Relaxed structures: P63/mmc La(0001) on Fm-3m PbSe(111)

8 cells of La(0001) on 6 of PbSe(111), with [11-20] along [11-2]; the film is strained by +0.3% and +0.3% in the plane and −0.3% along its normal. The learned potential PET-MAD placed the film on the substrate, for up to three pairs of terminations. DFT then relaxed up to 6 Å on each side of the interface, with the rest of the substrate held and the rest of the film rigid, and the same atoms of each slab alone.

The strained slab of P63/mmc La(0001) alone (La32), relaxed in r2SCAN+rVV10:
32
Lattice="-6.5178 -3.763 0 6.5178 -11.2891 0 0 0 22.4" pbc="T T F"
La -0.999 -11.79 6.828
La 2.254 -9.918 6.827
La -4.264 -6.154 6.828
La -1.001 -4.266 6.827
La 2.153 -13.518 6.874
La 5.443 -11.678 6.906
La -1.074 -7.913 6.906
La 2.157 -5.992 6.871
La 3.355 -8.059 9.642
La -3.163 -4.296 9.642
La 0.097 -13.714 9.75
La 3.362 -11.834 9.748
La 0.113 -9.966 9.68
La -3.156 -8.07 9.749
La 0.098 -6.188 9.748
La 0.114 -2.44 9.679
La 2.219 -13.591 12.807
La -1.039 -11.709 12.807
La 5.478 -11.709 12.807
La 2.219 -9.828 12.807
La -1.04 -7.946 12.807
La -4.298 -6.065 12.807
La 2.219 -6.065 12.807
La -1.039 -4.183 12.807
La 1.129 -11.709 15.563
La -2.129 -9.828 15.563
La 4.388 -9.828 15.563
La 1.129 -7.946 15.563
La -2.129 -6.064 15.563
La -5.388 -4.183 15.563
La 1.129 -4.183 15.563
La -2.129 -2.301 15.563
